Relaxed structures from a DFT study of the (501)[010] symmetric tilt grain boundary in θ-CuAl2

They can include metastable forms and reference structures, such as a clean host or a free molecule. Learned potentials proposed many of the starting structures, and made any amorphous part.

One form of the boundary (88 Al and 44 Cu atoms), relaxed in r2SCAN:
132
Lattice="6.0014 0 0 3.0007 12.3689 0 0 0 25.5114" pbc="T T T"
Al 4.233 0.362 0.389
Al 1.302 5.233 0.514
Cu 5.232 8.978 0.478
Al 6.181 2.68 1.002
Cu 5.19 11.323 1.025
Al 3.22 7.557 1.06
Cu 2.211 1.295 1.603
Al 4.34 4.985 1.615
Al 7.257 9.93 1.63
Al 6.252 7.316 2.124
Al 3.141 12.266 2.22
Cu 2.227 3.599 2.271
Cu 2.29 5.937 2.741
Al 4.206 9.664 2.686
Al 4.275 2.259 2.834
Al 6.201 12.007 3.203
Cu 2.27 8.277 3.277
Al 6.251 4.588 3.508
Al 1.319 1.862 3.905
Al 4.374 6.947 3.937
Cu 8.094 10.57 3.914
Al 3.313 4.455 4.446
Cu 5.184 0.607 4.451
Al 6.19 9.16 4.484
Al 4.116 11.461 4.854
Al 7.376 6.733 4.959
Cu 3.769 9.016 5.406
Al 5.181 2.826 5.458
Al 3.083 0.456 5.812
Cu 5.568 5.346 5.812
Cu 3.524 6.636 6.25
Al 1.811 2.81 6.357
Al 7.87 10.408 6.391
Al 5.672 7.908 6.835
Al 5.906 0.587 6.921
Cu 3.655 4.276 6.899
Al 4.783 10.609 7.291
Al 1.572 5.615 7.445
Cu 3.852 1.971 7.585
Al 2.778 8.253 7.889
Cu 6.827 11.96 8.041
Al 5.797 3.378 8.108
Al 4.68 5.934 8.48
Cu 6.749 9.6 8.507
Al 1.82 1.005 8.696
Cu 6.727 7.312 9.147
Al 2.786 3.645 9.157
Al 2.86 10.996 9.173
Al 4.688 8.695 9.748
Al 4.772 1.22 9.755
Cu 6.73 5.005 9.758
Cu 0.779 2.66 10.333
Al 5.844 11.254 10.268
Al 2.777 6.392 10.365
Al 7.714 8.967 10.82
Cu 0.809 0.311 10.899
Al 4.731 4.066 10.982
Al 5.785 6.664 11.427
Cu 3.776 10.35 11.449
Al 2.818 1.731 11.545
Al 1.725 4.316 12.005
Cu 3.751 8.043 12.067
Al 7.749 11.745 12.098
Al 5.817 1.974 12.565
Cu 3.74 5.722 12.634
Al 5.799 9.415 12.717
Al 4.769 12.007 13.144
Cu 3.77 3.391 13.234
Al 7.701 7.136 13.269
Cu 3.812 1.046 13.781
Al 5.782 4.812 13.816
Al 2.821 9.689 13.757
Al 1.746 2.439 14.386
Al 4.662 7.384 14.371
Cu 6.791 11.074 14.359
Al 2.75 5.053 14.88
Al 5.861 0.103 14.976
Cu 6.775 8.77 15.027
Al 4.796 2.705 15.441
Cu 6.712 6.432 15.497
Al 4.727 10.109 15.59
Al 2.802 0.362 15.959
Cu 6.732 4.092 16.033
Al 2.751 7.78 16.263
Cu 0.908 1.799 16.669
Al 4.628 5.422 16.693
Al 7.683 10.506 16.661
Al 2.812 3.209 17.239
Al 5.689 7.914 17.201
Cu 3.819 11.761 17.206
Al 4.886 0.907 17.61
Al 1.626 5.636 17.715
Cu 5.233 3.353 18.161
Al 3.821 9.543 18.213
Cu 3.434 7.023 18.568
Al 5.919 11.913 18.567
Cu 5.478 5.732 19.005
Al 1.133 1.961 19.147
Al 7.191 9.559 19.112
Al 3.331 4.461 19.591
Cu 5.347 8.093 19.655
Al 3.096 11.782 19.676
Al 4.219 1.76 20.047
Al 7.43 6.753 20.201
Cu 5.15 10.398 20.34
Al 6.224 4.116 20.645
Cu 2.175 0.409 20.797
Al 3.205 8.991 20.864
Al 4.322 6.435 21.236
Cu 2.253 2.769 21.263
Al 7.182 11.364 21.452
Al 6.142 1.372 21.929
Cu 2.275 5.057 21.903
Al 6.216 8.724 21.913
Al 4.314 3.674 22.504
Cu 2.273 7.364 22.514
Al 4.23 11.149 22.51
Al 3.158 1.114 23.024
Al 6.225 5.976 23.121
Cu 8.223 9.709 23.089
Al 1.288 3.402 23.576
Al 4.271 8.303 23.737
Cu 8.193 12.057 23.655
Cu 5.227 2.019 24.205
Al 3.217 5.705 24.183
Al 6.184 10.638 24.301
Cu 5.251 4.325 24.823
Al 7.277 8.053 24.761
Al 1.253 0.624 24.854
Al 3.185 10.394 25.32
Cu 5.263 6.647 25.39
Al 3.203 2.954 25.473

One form of the boundary (88 Al and 44 Cu atoms), relaxed in r2SCAN:
132
Lattice="6.0014 0 0 3.0007 12.3689 0 0 0 25.5096" pbc="T T T"
Al 5.799 1.802 0.199
Al 2.769 6.74 0.284
Cu 6.768 10.429 0.268
Al 1.71 4.143 0.736
Cu 3.785 0.385 0.838
Al 4.711 9.057 0.901
Al 5.751 6.467 1.324
Cu 3.75 2.726 1.411
Al 2.826 11.343 1.472
Al 1.744 1.288 2.001
Cu 3.709 5.068 1.959
Al 7.696 8.785 1.959
Al 5.776 3.678 2.55
Cu 3.73 7.398 2.552
Al 5.849 11.087 2.563
Al 4.761 1.059 3.075
Al 1.659 6.006 3.162
Cu 3.765 9.692 3.214
Al 2.738 3.415 3.629
Cu 3.805 12.036 3.714
Al 5.81 8.355 3.83
Cu 0.785 2.034 4.174
Al 4.709 5.739 4.154
Al 7.775 10.669 4.416
Cu 6.627 4.31 4.831
Al 2.746 7.994 4.845
Al 2.852 0.716 4.87
Al 4.726 2.897 5.414
Cu 6.66 6.686 5.411
Al 4.873 10.485 5.368
Al 2.63 5.244 5.796
Al 6.035 0.555 5.954
Cu 6.79 9.01 6.308
Cu 2.289 2.825 6.359
Al 4.535 6.739 6.713
Al 7.131 11.428 6.871
Cu 2.159 0.502 7.257
Al 6.373 4.301 7.299
Al 3.226 9.081 7.253
Al 4.246 1.809 7.822
Al 7.353 6.901 7.797
Cu 5.127 10.494 7.836
Al 3.274 4.484 8.252
Cu 5.286 8.218 8.493
Al 3.208 11.924 8.513
Al 1.309 2.17 8.837
Cu 5.305 5.852 8.953
Al 7.239 9.599 9.039
Cu 5.265 3.508 9.454
Al 6.16 12.19 9.506
Al 3.261 7.244 9.592
Cu 5.231 1.214 10.115
Al 1.348 4.903 10.104
Al 4.275 9.863 10.117
Al 3.195 2.601 10.708
Al 6.245 7.472 10.666
Cu 8.21 11.252 10.708
Al 4.327 5.158 11.196
Al 1.25 0.283 11.343
Cu 2.25 8.91 11.256
Al 6.211 2.873 11.766
Cu 2.285 6.569 11.829
Al 6.211 10.328 11.931
Al 4.269 0.555 12.383
Cu 2.267 4.244 12.399
Al 4.299 7.987 12.469
Cu 2.234 1.94 13.022
Al 6.234 5.629 13.039
Al 3.203 10.566 12.953
Al 7.292 8.226 13.491
Cu 5.217 11.984 13.593
Al 4.291 3.312 13.655
Al 3.251 5.902 14.079
Al 6.176 1.026 14.226
Cu 5.252 9.643 14.165
Al 1.306 3.583 14.714
Cu 5.293 7.301 14.714
Al 7.258 11.081 14.756
Al 3.153 1.282 15.318
Cu 5.272 4.971 15.307
Al 3.227 8.691 15.305
Al 4.241 11.309 15.83
Al 7.343 6.363 15.916
Cu 5.237 2.677 15.968
Al 6.264 8.954 16.383
Cu 5.197 0.333 16.469
Al 3.193 4.014 16.585
Al 4.293 6.63 16.908
Cu 8.217 10.335 16.929
Al 1.227 1.7 17.17
Al 6.256 4.375 17.6
Cu 2.375 8.059 17.586
Al 6.151 11.653 17.625
Al 4.13 1.884 18.123
Cu 2.342 5.682 18.165
Al 4.276 9.472 18.168
Al 6.372 7.125 18.551
Al 2.967 11.814 18.709
Cu 2.212 3.359 19.062
Cu 6.713 9.544 19.114
Al 4.468 5.63 19.468
Al 1.871 0.941 19.626
Al 5.777 3.287 20.008
Cu 6.843 11.867 20.011
Al 2.629 8.068 20.054
Cu 3.875 1.875 20.591
Al 1.649 5.468 20.552
Al 4.756 10.559 20.577
Al 5.728 7.885 21.006
Cu 3.716 4.151 21.248
Al 5.794 0.445 21.268
Al 7.694 10.198 21.592
Cu 3.697 6.517 21.707
Al 1.763 2.77 21.793
Cu 3.737 8.861 22.208
Al 2.842 0.179 22.26
Al 5.741 5.125 22.347
Al 4.727 2.506 22.871
Al 7.654 7.466 22.859
Cu 3.771 11.155 22.87
Al 2.757 4.897 23.421
Cu 0.792 1.117 23.462
Al 5.807 9.768 23.463
Cu 6.752 3.459 24.011
Al 4.675 7.211 23.95
Al 7.752 12.086 24.098
Al 2.791 9.496 24.521
Cu 6.717 5.8 24.584
Al 2.791 2.041 24.685
Al 4.733 11.814 25.137
Al 4.703 4.382 25.223
Cu 6.735 8.124 25.154

One form of the boundary (88 Al and 44 Cu atoms), relaxed in r2SCAN:
132
Lattice="6.0014 0 0 3.0007 12.3689 0 0 0 25.4924" pbc="T T T"
Al 4.235 4.095 0.021
Cu 2.161 0.343 0.118
Al 7.234 9.026 0.201
Al 6.201 6.434 0.611
Cu 2.186 2.685 0.676
Al 3.117 11.293 0.752
Cu 2.233 5.036 1.23
Al 4.203 1.244 1.272
Al 4.269 8.745 1.262
Al 6.167 3.636 1.834
Cu 2.226 7.363 1.84
Al 6.077 11.038 1.874
Al 1.154 1.028 2.328
Al 4.299 5.97 2.44
Cu 8.206 9.652 2.521
Al 3.183 3.382 2.88
Cu 8.147 11.981 2.991
Al 6.162 8.325 3.138
Al 7.24 5.691 3.435
Cu 5.127 1.967 3.46
Al 4.191 10.619 3.824
Al 3.03 0.584 4.141
Cu 5.297 4.271 4.117
Al 3.255 7.967 4.119
Al 1.216 2.866 4.65
Cu 5.316 6.648 4.705
Al 7.042 10.474 4.667
Al 3.322 5.289 5.09
Al 6.083 0.443 5.169
Al 3.901 2.745 5.599
Cu 5.222 8.978 5.638
Al 7.429 6.821 5.968
Cu 4.909 11.482 6.096
Cu 3.928 0.538 6.533
Al 2.799 9.153 6.486
Al 5.775 4.387 6.594
Al 1.73 1.765 7.056
Al 4.688 6.92 7.107
Cu 6.92 10.548 7.118
Al 2.785 4.547 7.566
Al 2.938 11.91 7.72
Cu 6.768 8.27 7.785
Al 4.801 2.177 8.175
Cu 6.758 5.905 8.26
Al 4.804 9.667 8.251
Al 5.879 12.212 8.732
Cu 6.833 3.543 8.754
Al 2.789 7.285 8.884
Cu 0.838 1.239 9.387
Al 4.733 4.937 9.409
Al 7.791 9.921 9.373
Al 5.81 7.525 9.949
Al 2.877 2.622 9.993
Cu 3.845 11.285 9.975
Al 1.749 5.191 10.485
Cu 3.816 8.948 10.512
Al 4.794 0.318 10.594
Al 5.855 2.894 11.053
Cu 3.777 6.611 11.12
Al 5.849 10.37 11.192
Al 1.782 0.588 11.657
Cu 3.799 4.279 11.686
Al 7.769 8.032 11.738
Al 2.856 10.612 12.209
Cu 3.82 1.975 12.31
Al 5.825 5.667 12.314
Al 4.767 8.274 12.767
Al 1.768 3.343 12.947
Cu 6.841 12.025 12.864
Al 2.801 5.935 13.357
Cu 6.816 9.684 13.422
Al 5.885 1.076 13.498
Al 4.733 3.624 14.008
Cu 6.769 7.333 13.976
Al 4.799 11.125 14.018
Al 2.925 1.331 14.62
Cu 6.776 5.005 14.586
Al 2.835 8.733 14.58
Al 7.848 11.341 15.074
Al 4.703 6.399 15.186
Cu 0.796 2.717 15.267
Al 5.819 8.987 15.626
Cu 0.856 0.388 15.737
Al 2.841 4.044 15.884
Al 1.762 6.678 16.181
Cu 3.875 10.402 16.206
Al 4.811 1.75 16.571
Al 5.747 4.402 16.865
Cu 3.705 8.098 16.863
Al 5.972 11.785 16.887
Al 1.96 1.895 17.413
Al 7.786 9.503 17.396
Cu 3.686 5.721 17.451
Al 5.681 7.08 17.836
Al 2.919 11.926 17.915
Al 5.101 9.624 18.345
Cu 3.78 3.391 18.384
Al 1.573 5.548 18.714
Cu 4.093 0.887 18.842
Al 6.203 3.216 19.232
Al 3.227 7.982 19.34
Cu 5.074 11.831 19.279
Al 7.273 10.603 19.802
Cu 2.082 1.821 19.864
Al 4.314 5.449 19.853
Al 6.217 7.822 20.313
Al 6.064 0.459 20.466
Cu 2.234 4.099 20.531
Al 4.201 10.192 20.921
Al 4.198 2.702 20.998
Cu 2.244 6.464 21.006
Al 3.123 0.157 21.478
Cu 2.169 8.826 21.5
Al 6.213 5.083 21.63
Al 1.211 2.448 22.119
Cu 8.164 11.13 22.133
Al 4.269 7.432 22.155
Cu 5.157 1.084 22.721
Al 3.192 4.844 22.695
Al 6.125 9.747 22.739
Al 7.253 7.178 23.231
Cu 5.186 3.421 23.258
Al 4.209 12.051 23.34
Al 3.147 9.475 23.799
Al 3.153 1.999 23.938
Cu 5.225 5.758 23.866
Cu 5.203 8.09 24.432
Al 7.22 11.781 24.403
Al 1.233 4.336 24.484
Al 6.146 1.757 24.955
Al 3.177 6.702 25.06
Cu 5.182 10.394 25.056

The cleaved cell (88 Al and 44 Cu atoms), relaxed in r2SCAN:
132
Lattice="6.0014 0 0 3.0007 12.3689 0 0 0 38.5114" pbc="T T F"
Al 5.22 2.917 6.733
Al 2.38 0.293 7.204
Al 1.718 3.069 7.549
Cu 5.951 5.194 7.54
Al 7.349 10.387 7.496
Cu 4.011 6.775 7.69
Al 5.701 0.434 7.904
Al 6.143 7.932 8.021
Cu 3.74 4.358 8.1
Cu 3.724 1.954 8.561
Al 4.701 10.442 8.574
Al 1.939 5.826 8.781
Al 2.793 8.444 9.054
Cu 6.72 12.02 9.333
Al 5.707 3.345 9.41
Al 1.657 0.991 9.837
Al 4.768 5.96 9.864
Cu 6.722 9.667 9.899
Al 2.825 3.598 10.344
Al 2.774 11.031 10.426
Cu 6.809 7.353 10.454
Al 4.71 1.265 10.941
Cu 6.816 5.008 10.999
Al 4.7 8.691 11.029
Cu 0.781 2.654 11.539
Al 5.787 11.307 11.549
Al 2.82 6.417 11.65
Cu 0.767 0.324 12.134
Al 7.74 8.997 12.123
Al 4.74 4.07 12.185
Al 5.815 6.654 12.681
Cu 3.757 10.376 12.733
Al 2.815 1.744 12.776
Al 1.74 4.32 13.245
Cu 3.785 8.063 13.345
Al 7.734 11.767 13.37
Al 5.815 1.993 13.792
Cu 3.766 5.731 13.891
Al 5.809 9.449 13.984
Al 4.773 12.034 14.381
Cu 3.78 3.403 14.461
Al 7.723 7.149 14.53
Cu 3.813 1.072 15.038
Al 2.817 9.708 15.027
Al 5.801 4.816 15.067
Al 1.741 2.457 15.624
Al 4.668 7.397 15.642
Cu 6.786 11.1 15.637
Al 2.768 5.057 16.128
Al 5.861 0.123 16.244
Cu 6.777 8.788 16.286
Al 4.799 2.73 16.695
Cu 6.727 6.443 16.743
Al 4.73 10.129 16.857
Al 2.807 0.389 17.224
Cu 6.748 4.103 17.278
Al 2.756 7.798 17.515
Cu 0.912 1.816 17.923
Al 4.647 5.42 17.948
Al 7.691 10.523 17.925
Al 2.823 3.222 18.496
Al 5.702 7.914 18.454
Cu 3.831 11.779 18.48
Al 4.898 0.924 18.879
Al 1.636 5.642 18.963
Cu 5.251 3.358 19.429
Al 3.832 9.546 19.471
Cu 3.45 7.025 19.809
Al 5.941 11.911 19.825
Cu 5.49 5.733 20.259
Al 1.158 1.964 20.405
Al 7.209 9.557 20.367
Al 3.332 4.464 20.843
Cu 5.362 8.094 20.907
Al 3.121 11.784 20.949
Al 4.238 1.782 21.323
Al 7.447 6.757 21.451
Cu 5.174 10.399 21.599
Al 6.228 4.116 21.899
Cu 2.206 0.408 22.062
Al 3.219 8.996 22.122
Cu 2.26 2.766 22.53
Al 4.327 6.434 22.476
Al 7.209 11.354 22.724
Cu 2.279 5.06 23.146
Al 6.161 1.365 23.188
Al 6.227 8.723 23.178
Al 4.32 3.668 23.752
Cu 2.286 7.371 23.762
Al 4.262 11.13 23.772
Al 3.182 1.109 24.292
Al 6.234 5.976 24.388
Cu 8.247 9.699 24.378
Al 1.285 3.41 24.822
Cu 8.234 12.041 24.928
Al 4.288 8.301 25.007
Al 3.206 5.71 25.426
Cu 5.252 2.001 25.468
Al 6.209 10.623 25.575
Al 7.281 8.034 26.026
Al 1.281 0.595 26.144
Cu 5.22 4.311 26.055
Cu 5.238 6.634 26.649
Al 3.204 10.375 26.643
Al 3.194 2.91 26.686
Al 4.287 0.35 27.182
Al 7.249 5.231 27.236
Cu 5.25 8.951 27.272
Al 6.143 2.625 27.79
Cu 5.288 11.305 27.808
Al 3.182 7.561 27.856
Al 4.228 4.962 28.33
Cu 2.258 1.271 28.39
Al 7.27 9.887 28.497
Cu 2.181 3.594 28.902
Al 6.153 7.263 28.949
Al 3.226 12.24 28.968
Cu 2.206 5.927 29.438
Al 4.194 9.645 29.408
Al 4.225 2.342 29.802
Al 6.325 12.055 30.08
Al 6.132 4.44 30.176
Cu 2.205 8.212 30.21
Al 1.42 1.92 30.723
Cu 8.216 10.604 30.715
Al 4.203 6.666 30.874
Cu 5.395 0.634 31.159
Al 2.735 4.296 31.331
Al 6.238 9.217 31.342
Al 6.96 6.529 31.629
Al 4.299 11.45 31.677
Cu 3.895 9.035 31.778

The cleaved cell (88 Al and 44 Cu atoms), relaxed in r2SCAN:
132
Lattice="6.0014 0 0 3.0007 12.3689 0 0 0 38.5114" pbc="T T F"
Al 2.477 0.276 6.725
Al 7.149 10.392 6.92
Al 1.839 2.834 7.19
Cu 3.829 6.703 7.232
Al 5.837 0.367 7.597
Al 5.778 8.095 7.649
Cu 3.77 4.316 7.694
Cu 3.871 1.927 8.166
Al 1.793 5.696 8.21
Al 4.682 10.584 8.224
Al 2.702 8.497 8.412
Al 5.821 3.317 8.772
Cu 6.784 12.017 8.869
Al 4.835 5.906 9.289
Cu 6.729 9.682 9.417
Al 1.791 1.001 9.454
Al 2.864 3.569 9.907
Cu 6.828 7.341 9.885
Al 2.766 11.023 10.026
Al 4.773 1.287 10.473
Cu 6.841 4.985 10.452
Al 4.68 8.677 10.485
Cu 0.796 2.653 11.075
Al 2.86 6.385 11.094
Al 5.802 11.282 11.084
Al 7.733 8.953 11.623
Cu 0.794 0.324 11.68
Al 4.782 4.062 11.711
Al 5.834 6.647 12.138
Al 2.832 1.744 12.298
Cu 3.765 10.358 12.254
Al 1.759 4.331 12.737
Cu 3.8 8.046 12.811
Al 7.747 11.772 12.874
Al 5.841 1.998 13.322
Cu 3.785 5.729 13.38
Al 5.817 9.446 13.484
Al 4.787 12.027 13.909
Cu 3.795 3.405 13.976
Al 1.735 7.139 14.01
Cu 3.833 1.071 14.548
Al 2.836 9.697 14.526
Al 5.818 4.821 14.56
Al 1.767 2.455 15.141
Al 4.678 7.39 15.134
Cu 6.807 11.099 15.138
Al 2.784 5.06 15.626
Al 5.878 0.12 15.754
Cu 6.793 8.781 15.766
Al 4.816 2.731 16.199
Cu 6.741 6.444 16.238
Al 4.748 10.122 16.365
Al 2.819 0.381 16.732
Cu 6.762 4.106 16.779
Al 2.766 7.798 17.019
Cu 0.925 1.817 17.426
Al 4.659 5.424 17.447
Al 7.707 10.514 17.423
Al 5.715 7.916 17.949
Al 2.836 3.222 17.993
Cu 3.844 11.777 17.991
Al 4.91 0.926 18.377
Al 1.639 5.645 18.466
Cu 5.254 3.358 18.932
Al 3.84 9.538 18.972
Cu 3.453 7.018 19.318
Al 5.964 11.899 19.327
Cu 5.493 5.727 19.764
Al 1.161 1.959 19.898
Al 7.216 9.544 19.86
Al 3.339 4.46 20.346
Cu 5.369 8.085 20.407
Al 3.119 11.777 20.446
Al 4.246 1.767 20.821
Al 7.448 6.75 20.963
Cu 5.175 10.386 21.091
Al 6.233 4.108 21.402
Cu 2.205 0.399 21.556
Al 3.217 8.989 21.623
Cu 2.265 2.762 22.01
Al 4.326 6.433 21.988
Al 7.205 11.343 22.216
Al 6.169 1.358 22.685
Cu 2.278 5.051 22.657
Al 6.224 8.715 22.681
Al 4.321 3.669 23.249
Cu 2.284 7.362 23.277
Al 4.251 11.122 23.257
Al 3.183 1.11 23.776
Al 6.228 5.977 23.889
Cu 8.242 9.693 23.873
Al 1.294 3.398 24.319
Cu 8.222 12.038 24.421
Al 4.282 8.291 24.51
Cu 5.25 2.008 24.946
Al 3.203 5.697 24.945
Al 6.198 10.615 25.064
Al 7.282 8.036 25.549
Al 1.275 0.606 25.614
Cu 5.244 4.32 25.551
Al 3.187 10.378 26.131
Al 3.2 2.928 26.169
Cu 5.232 6.633 26.17
Al 4.278 0.353 26.655
Al 7.269 5.26 26.79
Cu 5.218 8.957 26.762
Al 6.19 2.65 27.244
Cu 5.252 11.306 27.284
Al 3.162 7.554 27.406
Cu 2.266 1.264 27.843
Al 4.246 4.976 27.838
Al 7.243 9.892 27.969
Cu 2.232 3.584 28.447
Al 6.133 7.297 28.45
Al 3.203 12.283 28.468
Al 4.161 9.676 28.903
Al 4.301 2.223 29.114
Cu 2.176 5.933 29.065
Al 6.263 12.046 29.553
Al 6.205 4.39 29.675
Cu 2.152 8.286 29.739
Al 1.413 1.857 30.159
Cu 8.195 10.673 30.181
Al 4.173 6.913 30.35
Al 3.216 4.283 30.632
Cu 5.313 0.637 30.746
Al 6.188 9.399 30.839
Al 6.856 6.705 31.116
Al 4.254 11.552 31.209
Cu 3.84 9.181 31.321
Al 5.236 2.771 31.767
Cu 5.17 5.15 31.786
